Relaxed structures: Hf2CrB6

Films of Hf2CrB6 with (10-10) faces were cut to different thicknesses. Each has the bulk's composition, and bare surfaces. Indices refer to the conventional cell of the ordered crystal (P6/mmm). On the hexagonal axes of the simpler crystal in which Cr and Hf aren't told apart, (10-10) is of the type {11-20}. The in-plane lattice was held at the bulk's, and all atoms relaxed.

The (10-10) surface of Hf2CrB6 (P6/mmm), 4.6 Å film, spin-polarized, relaxed in PBEsol:
9
Lattice="5.3169 0 0 0 3.3478 0 0 0 16.0716" pbc="T T F"
Hf 0 0 6.468
B 1.841 1.674 6.598
B 3.476 1.674 6.598
Cr 2.658 0 8.036
B 0.9 1.674 8.036
B 4.417 1.674 8.036
B 1.841 1.674 9.474
B 3.476 1.674 9.474
Hf 0 0 9.604

The (10-10) surface of Hf2CrB6 (P6/mmm), 9.2 Å film, spin-polarized, relaxed in PBEsol:
18
Lattice="5.3169 0 0 0 3.3478 0 0 0 20.679" pbc="T T F"
Hf 0 0 6.453
B 1.839 1.674 6.584
B 3.478 1.674 6.584
Cr 2.658 0 8.029
B 0.913 1.674 8.023
B 4.404 1.674 8.023
Hf 0 0 9.561
B 1.785 1.674 9.551
B 3.532 1.674 9.551
Hf 2.658 0 11.118
B 0.874 1.674 11.128
B 4.443 1.674 11.128
Cr 0 0 12.65
B 1.746 1.674 12.656
B 3.571 1.674 12.656
B 0.82 1.674 14.095
B 4.497 1.674 14.095
Hf 2.658 0 14.226

The (10-10) surface of Hf2CrB6 (P6/mmm), 13.8 Å film, spin-polarized, relaxed in PBEsol:
27
Lattice="5.3169 0 0 0 3.3478 0 0 0 25.2864" pbc="T T F"
Hf 0 0 6.456
B 1.839 1.674 6.583
B 3.478 1.674 6.583
Cr 2.658 0 8.031
B 0.912 1.674 8.024
B 4.405 1.674 8.024
Hf 0 0 9.561
B 1.784 1.674 9.552
B 3.533 1.674 9.552
Hf 2.658 0 11.108
B 0.869 1.674 11.133
B 4.447 1.674 11.133
Cr 0 0 12.643
B 1.743 1.674 12.643
B 3.574 1.674 12.643
Hf 2.658 0 14.179
B 0.869 1.674 14.153
B 4.447 1.674 14.153
Hf 0 0 15.726
B 1.784 1.674 15.734
B 3.533 1.674 15.734
Cr 2.658 0 17.255
B 0.912 1.674 17.262
B 4.405 1.674 17.262
B 1.839 1.674 18.703
B 3.478 1.674 18.703
Hf 0 0 18.831

The (10-10) surface of Hf2CrB6 (P6/mmm), 18.4 Å film, spin-polarized, relaxed in PBEsol:
36
Lattice="5.3169 0 0 0 3.3478 0 0 0 29.8939" pbc="T T F"
Hf 0 0 6.458
B 1.839 1.674 6.585
B 3.478 1.674 6.585
Cr 2.658 0 8.033
B 0.912 1.674 8.027
B 4.405 1.674 8.027
Hf 0 0 9.563
B 1.784 1.674 9.555
B 3.533 1.674 9.555
Hf 2.658 0 11.11
B 0.87 1.674 11.135
B 4.447 1.674 11.135
Cr 0 0 12.644
B 1.743 1.674 12.645
B 3.574 1.674 12.645
Hf 2.658 0 14.18
B 0.872 1.674 14.155
B 4.445 1.674 14.155
Hf 0 0 15.714
B 1.787 1.674 15.739
B 3.53 1.674 15.739
Cr 2.658 0 17.249
B 0.915 1.674 17.248
B 4.402 1.674 17.248
Hf 0 0 18.784
B 1.788 1.674 18.759
B 3.528 1.674 18.759
Hf 2.658 0 20.331
B 0.875 1.674 20.339
B 4.442 1.674 20.339
Cr 0 0 21.861
B 1.746 1.674 21.867
B 3.571 1.674 21.867
B 0.82 1.674 23.309
B 4.497 1.674 23.309
Hf 2.658 0 23.436
